Relaxed structures: C2/m TaSb2(10-1) on Pm-3m NiAl(110)

4 cells of TaSb2(10-1) on 12 of NiAl(110), with [1-11] along [1-1-1]; the film is strained by +2.7% and −2.0% in the plane and +0.1% along its normal. The learned potential PET-MAD placed the film on the substrate, for up to three pairs of terminations. DFT then relaxed up to 6 Å on each side of the interface, with the rest of the substrate held and the rest of the film rigid, and the same atoms of each slab alone.

The interface (72 Al, 72 Ni, 48 Sb and 24 Ta atoms), relaxed in r2SCAN+rVV10:
216
Lattice="-5.7145 8.0815 0 -14.2862 -4.0408 0 0 0 36" pbc="T T F"
Al -15.715 0.003 6.502
Al -12.858 0.003 6.502
Al -10.001 0.003 6.502
Al -7.144 0.003 6.502
Al -4.286 0.004 6.502
Al -1.429 0.004 6.502
Al -18.573 4.044 6.502
Al -15.715 4.044 6.502
Al -12.858 4.044 6.502
Al -10.001 4.044 6.502
Al -7.144 4.044 6.502
Al -4.286 4.044 6.502
Ni -14.286 -2.018 6.64
Ni -11.429 -2.018 6.64
Ni -8.572 -2.018 6.64
Ni -17.143 2.023 6.64
Ni -14.286 2.023 6.64
Ni -11.429 2.023 6.64
Ni -8.572 2.023 6.64
Ni -5.714 2.023 6.64
Ni -2.857 2.023 6.64
Ni -11.429 6.063 6.64
Ni -8.572 6.063 6.64
Ni -5.714 6.063 6.64
Al -12.858 -2.02 8.562
Al -10.001 -2.02 8.562
Al -7.144 -2.02 8.562
Ni -14.287 0 8.617
Ni -11.43 0 8.617
Ni -8.573 0 8.617
Ni -5.715 0 8.617
Ni -2.858 0 8.617
Ni -0.001 0 8.617
Al -15.716 2.02 8.562
Al -12.858 2.02 8.562
Al -10.001 2.02 8.562
Al -7.144 2.02 8.562
Al -4.287 2.02 8.562
Al -1.429 2.02 8.562
Ni -17.144 4.04 8.617
Ni -14.287 4.04 8.617
Ni -11.43 4.04 8.617
Ni -8.573 4.04 8.617
Ni -5.715 4.04 8.617
Ni -2.858 4.04 8.617
Al -10.001 6.061 8.562
Al -7.144 6.061 8.562
Al -4.287 6.061 8.562
Ni -14.286 -2.021 10.585
Ni -11.429 -2.021 10.585
Ni -8.571 -2.021 10.585
Al -15.715 0 10.594
Al -12.858 0 10.594
Al -10.001 0 10.594
Al -7.144 0 10.594
Al -4.286 0 10.594
Al -1.429 0 10.594
Ni -17.143 2.02 10.585
Ni -14.286 2.02 10.585
Ni -11.429 2.02 10.585
Ni -8.571 2.02 10.585
Ni -5.714 2.02 10.585
Ni -2.857 2.02 10.585
Al -18.573 4.041 10.594
Al -15.715 4.041 10.594
Al -12.858 4.041 10.594
Al -10.001 4.041 10.594
Al -7.144 4.041 10.594
Al -4.286 4.041 10.594
Ni -11.429 6.061 10.585
Ni -8.572 6.061 10.585
Ni -5.714 6.061 10.585
Al -12.863 -2.033 12.603
Al -9.998 -2.025 12.59
Al -7.123 -2.013 12.599
Ni -17.139 0.019 12.612
Ni -14.291 -0.028 12.595
Ni -11.439 -0.025 12.594
Ni -8.575 0.014 12.588
Ni -5.697 0.007 12.593
Ni -2.849 0.001 12.6
Ni -0.026 0.005 12.61
Al -15.692 2.026 12.605
Al -12.857 2.02 12.611
Al -10.019 2.027 12.609
Al -7.142 2.03 12.618
Al -4.265 2.031 12.61
Al -1.449 2.021 12.617
Ni -17.134 4.047 12.607
Ni -8.581 4.031 12.641
Ni -5.709 4.038 12.627
Ni -14.252 4.054 12.645
Al -9.998 6.053 12.61
Al -7.147 6.053 12.621
Al -4.29 6.067 12.61
Ni -11.44 4.048 12.655
Ni -14.316 -2.037 14.62
Ni -11.421 -2.03 14.611
Ni -8.56 -1.978 14.567
Al -15.709 -0.004 14.611
Al -12.86 -0.003 14.596
Al -10.013 0.003 14.581
Al -7.139 0.022 14.567
Al -4.269 -0.001 14.595
Ni -8.627 2.011 14.64
Ni -5.646 2.028 14.62
Ni -17.111 2.055 14.606
Al -18.596 4.045 14.586
Al -15.649 4.036 14.622
Al -7.149 4.035 14.64
Al -4.258 4.054 14.643
Ni -8.591 6.052 14.646
Al -1.441 -0.006 14.664
Ni -14.253 2.024 14.65
Ni -11.459 2.028 14.654
Ni -2.857 2.007 14.699
Al -10.031 4.037 14.682
Al -12.88 4.052 14.722
Ni -11.415 6.068 14.652
Ni -5.719 6.063 14.652
Ni -14.269 0.002 16.515
Ni -8.596 0.013 16.53
Ni -5.685 -0.034 16.52
Al -7.076 1.94 16.504
Ni -17.145 4.038 16.465
Al -9.948 -2.146 16.558
Al -12.872 -1.931 16.607
Al -7.173 -1.917 16.567
Ni -17.06 0.002 16.623
Ni -11.4 -0.003 16.553
Ni -2.96 0 16.619
Al -18.493 2.004 16.583
Al -15.718 2.016 16.602
Ni -8.576 4.01 16.639
Ni -5.72 4.036 16.605
Ni -19.953 4.051 16.618
Al -7.196 6.125 16.63
Al -12.845 1.978 16.72
Al -1.406 1.97 16.726
Al -10.072 2.068 16.686
Al -4.29 2.09 16.748
Ni -11.504 4.102 16.725
Al -9.986 6.001 16.708
Ni -14.235 4.015 17.023
Sb -10.068 -0.481 18.665
Sb -18.061 4.423 18.709
Sb -8.111 2.631 18.794
Sb -5.702 5.332 18.797
Sb -4.623 0.191 18.851
Sb -12.553 5.132 19.016
Sb -14.645 2.29 19.098
Sb -2.581 3.278 19.06
Ta -7.379 -0.125 19.658
Ta -17.388 1.868 19.834
Ta -5.277 2.802 19.842
Ta -15.298 4.926 19.781
Ta -12.016 -1.536 20.532
Ta -9.845 1.472 20.626
Ta -7.714 4.573 20.647
Ta -5.619 7.506 20.576
Sb -14.867 -1.858 20.872
Sb -12.684 1.184 20.926
Sb -10.57 4.19 20.95
Sb -8.453 7.259 20.891
Sb -9.37 -1.046 21.768
Sb -7.259 1.97 21.799
Sb -17.279 4.039 21.806
Sb -5.112 5.011 21.842
Sb -6.14 -0.921 22.371
Sb -16.138 1.103 22.405
Sb -3.986 2.107 22.402
Sb -14.013 4.137 22.401
Sb -12.867 -1.045 23.168
Sb -0.727 -0.024 23.186
Sb -10.734 1.994 23.218
Sb -8.604 5.025 23.229
Ta -15.675 -1.393 23.693
Ta -3.541 -0.381 23.703
Ta -13.54 1.637 23.702
Ta -11.411 4.668 23.713
Ta -8.192 -1.793 24.36
Ta -6.049 1.238 24.36
Ta -16.049 3.258 24.36
Ta -3.906 4.269 24.36
Sb -10.971 -2.142 24.951
Sb -8.828 0.888 24.951
Sb -18.829 2.909 24.951
Sb -6.685 3.919 24.951
Sb -5.612 -1.234 25.676
Sb -15.613 0.786 25.676
Sb -3.469 1.796 25.676
Sb -13.47 3.817 25.676
Sb -14.412 -2.159 26.247
Sb -12.269 0.872 26.247
Sb -10.126 3.902 26.247
Sb -7.983 6.933 26.247
Sb -8.968 -1.309 27.276
Sb -6.825 1.722 27.276
Sb -16.826 3.742 27.276
Sb -4.682 4.752 27.276
Ta -11.883 -1.579 27.576
Ta -9.741 1.451 27.576
Ta -7.598 4.482 27.576
Ta -5.455 7.512 27.576
Ta -14.352 0.013 28.107
Ta -2.208 1.023 28.107
Ta -12.209 3.043 28.107
Ta -10.066 6.074 28.107
Sb -4.864 0.595 29.037
Sb -14.864 2.615 29.037
Sb -2.721 3.626 29.037
Sb -12.721 5.646 29.037
Sb -13.885 -2.495 29.547
Sb -11.742 0.536 29.547
Sb -9.599 3.566 29.547
Sb -7.456 6.597 29.547

The strained slab of C2/m TaSb2(10-1) alone (48 Sb and 24 Ta atoms), relaxed in r2SCAN+rVV10:
72
Lattice="-5.7145 8.0815 0 -14.2862 -4.0408 0 0 0 24" pbc="T T F"
Sb -9.992 -0.653 6.527
Sb -7.848 2.377 6.526
Sb -17.849 4.398 6.526
Sb -5.707 5.409 6.527
Sb -4.729 0.289 6.97
Sb -14.729 2.309 6.969
Sb -2.585 3.318 6.971
Sb -12.585 5.339 6.971
Ta -7.41 -0.132 7.898
Ta -17.41 1.888 7.898
Ta -5.266 2.9 7.898
Ta -15.267 4.92 7.898
Ta -12.01 -1.547 8.433
Ta -9.866 1.485 8.433
Ta -7.724 4.514 8.433
Ta -5.581 7.546 8.433
Sb -14.929 -1.83 8.792
Sb -12.786 1.2 8.79
Sb -10.643 4.231 8.792
Sb -8.501 7.261 8.79
Sb -9.458 -0.994 9.776
Sb -7.315 2.037 9.776
Sb -17.315 4.057 9.776
Sb -5.172 5.068 9.776
Sb -6.142 -0.901 10.371
Sb -16.143 1.12 10.371
Sb -3.999 2.13 10.371
Sb -14 4.15 10.371
Sb -12.864 -1.032 11.094
Sb -0.72 -0.022 11.094
Sb -10.721 1.999 11.094
Sb -8.578 5.029 11.094
Ta -15.673 -1.386 11.644
Ta -3.53 -0.375 11.643
Ta -13.53 1.645 11.643
Ta -11.387 4.676 11.644
Ta -8.2 -1.775 12.308
Ta -6.057 1.256 12.308
Ta -16.057 3.276 12.308
Ta -3.914 4.286 12.308
Sb -10.979 -2.125 12.899
Sb -8.836 0.906 12.899
Sb -18.837 2.926 12.899
Sb -6.694 3.937 12.899
Sb -5.621 -1.217 13.625
Sb -15.621 0.804 13.625
Sb -3.478 1.814 13.625
Sb -13.478 3.834 13.625
Sb -14.42 -2.141 14.196
Sb -12.277 0.889 14.196
Sb -10.134 3.92 14.196
Sb -7.991 6.95 14.196
Sb -8.976 -1.291 15.225
Sb -6.834 1.739 15.225
Sb -16.834 3.76 15.225
Sb -4.691 4.77 15.225
Ta -11.892 -1.562 15.525
Ta -9.749 1.469 15.525
Ta -7.606 4.499 15.525
Ta -5.463 7.53 15.525
Ta -14.36 0.03 16.056
Ta -2.217 1.04 16.056
Ta -12.217 3.061 16.056
Ta -10.074 6.091 16.056
Sb -4.872 0.613 16.986
Sb -14.872 2.633 16.986
Sb -2.729 3.643 16.986
Sb -12.73 5.664 16.986
Sb -13.893 -2.477 17.496
Sb -11.75 0.553 17.496
Sb -9.607 3.584 17.496
Sb -7.464 6.614 17.496
